Relaxed structures from a DFT study of gaseous AlMe2(dmae); name: (2-dimethylaminoethoxo)dimethylaluminium

They can include metastable forms and fragments. An ion may have rearranged or come apart. Learned potentials proposed many of the starting structures.

The neutral form of AlMe2(dmae) (1 Al, 6 C, 16 H, 1 N and 1 O atoms, singlet), relaxed in ωB97X-D3(BJ):
25
pbc="F F F"
Al 1.033 0.049 0.66
C 1.261 -1.77 1.379
H 2.281 -1.885 1.79
H 0.567 -1.994 2.209
H 1.144 -2.567 0.624
C 0.903 1.518 1.958
H 0.807 2.515 1.496
H 1.804 1.55 2.596
H 0.047 1.387 2.646
O 1.846 0.388 -0.867
C 1.082 0.237 -2.022
C -0.22 -0.509 -1.693
N -0.739 -0.006 -0.396
C -1.758 -0.903 0.167
C -1.275 1.36 -0.528
H 1.622 -0.34 -2.797
H 0.848 1.222 -2.478
H -0.985 -0.408 -2.485
H -0.002 -1.578 -1.552
H -1.339 -1.911 0.276
H -2.055 -0.539 1.161
H -2.651 -0.945 -0.482
H -1.618 1.711 0.454
H -2.118 1.38 -1.241
H -0.485 2.037 -0.876

The cation of AlMe2(dmae) (1 Al, 6 C, 16 H, 1 N and 1 O atoms, charge +1, doublet), relaxed in ωB97X-D3(BJ):
25
pbc="F F F"
Al 0.612 0.763 -0.509
C 2.618 -0.334 -0.435
H 3.226 0.568 -0.578
H 2.516 -1.016 -1.286
H 2.575 -0.745 0.579
C 0.54 1.14 -2.4
H 1.425 1.703 -2.731
H 0.473 0.219 -3.002
H -0.35 1.758 -2.611
O 0.711 1.69 0.919
C -0.099 1.222 1.982
C -0.444 -0.255 1.746
N -0.711 -0.466 0.287
C -2.042 0.083 -0.096
C -0.63 -1.897 -0.085
H 0.432 1.321 2.942
H -1.013 1.838 2.053
H 0.42 -0.885 2.004
H -1.306 -0.593 2.343
H -2.192 -0.046 -1.176
H -2.093 1.153 0.149
H -2.84 -0.446 0.448
H -0.781 -2.003 -1.169
H 0.356 -2.297 0.184
H -1.405 -2.475 0.443
